Relaxed crystal structures

TaW4 (I4/m), relaxed in r2SCAN:
{"group": "I4/m", "cell": {"a": 7.138, "c": 3.188}, "sites": [["Ta", "2a", 0, 0, 0], ["W", "8h", 0.197, 0.3988, 0]]}

TaW8 (R-3), relaxed in r2SCAN:
{"group": "R-3", "cell": {"a": 7.791, "c": 8.265}, "sites": [["Ta", "3a", 0, 0, 0], ["W", "6c", 0, 0, 0.3351], ["W", "18f", 0.3349, 0.0002, 0.112]]}

Ta2W5 (C2/m), relaxed in r2SCAN:
{"group": "C2/m", "cell": {"a": 9.622, "b": 4.523, "c": 5.301, "beta": 95.5}, "sites": [["Ta", "4i", 0.1452, 0, 0.5708], ["W", "2a", 0, 0, 0], ["W", "4i", 0.4314, 0, 0.7168], ["W", "4i", 0.2854, 0, 0.1358]]}

TaW2 (Cmcm), relaxed in r2SCAN:
{"group": "Cmcm", "cell": {"a": 4.525, "b": 13.646, "c": 3.2}, "sites": [["Ta", "4c", 0, 0.0857, 0.25], ["W", "4c", 0, 0.4164, 0.25], ["W", "4c", 0, 0.7476, 0.25]]}

TaW4 (I4/m), relaxed in PBEsol:
{"group": "I4/m", "cell": {"a": 7.103, "c": 3.172}, "sites": [["Ta", "2a", 0, 0, 0], ["W", "8h", 0.1973, 0.3991, 0]]}

TaW3 (C2/m), relaxed in PBEsol:
{"group": "C2/m", "cell": {"a": 10.064, "b": 3.177, "c": 9.009, "beta": 116.68}, "sites": [["Ta", "4i", 0.1243, 0, 0.1878], ["W", "4i", 0.3721, 0, 0.0638], ["W", "4i", 0.8774, 0, 0.3144], ["W", "4i", 0.6252, 0, 0.4402]]}

TaW2 (I4/mmm), relaxed in PBEsol:
{"group": "I4/mmm", "cell": {"a": 3.184, "c": 9.602}, "sites": [["Ta", "2a", 0, 0, 0], ["W", "4e", 0, 0, 0.3298]]}

TaW3 (C2/m), relaxed in r2SCAN:
{"group": "C2/m", "cell": {"a": 10.115, "b": 3.194, "c": 9.055, "beta": 116.7}, "sites": [["Ta", "4i", 0.1242, 0, 0.1877], ["W", "4i", 0.3718, 0, 0.064], ["W", "4i", 0.8777, 0, 0.3145], ["W", "4i", 0.6254, 0, 0.4406]]}

Ta2W7 (P-1), relaxed in r2SCAN:
{"group": "P-1", "cell": {"a": 5.298, "b": 5.295, "c": 5.294, "alpha": 95.22, "beta": 95.13, "gamma": 95.32}, "sites": [["Ta", "2i", 0.2253, 0.8881, 0.5561], ["W", "1a", 0, 0, 0], ["W", "2i", 0.5569, 0.2246, 0.8934], ["W", "2i", 0.1124, 0.4435, 0.7802], ["W", "2i", 0.6691, 0.6635, 0.6677]]}
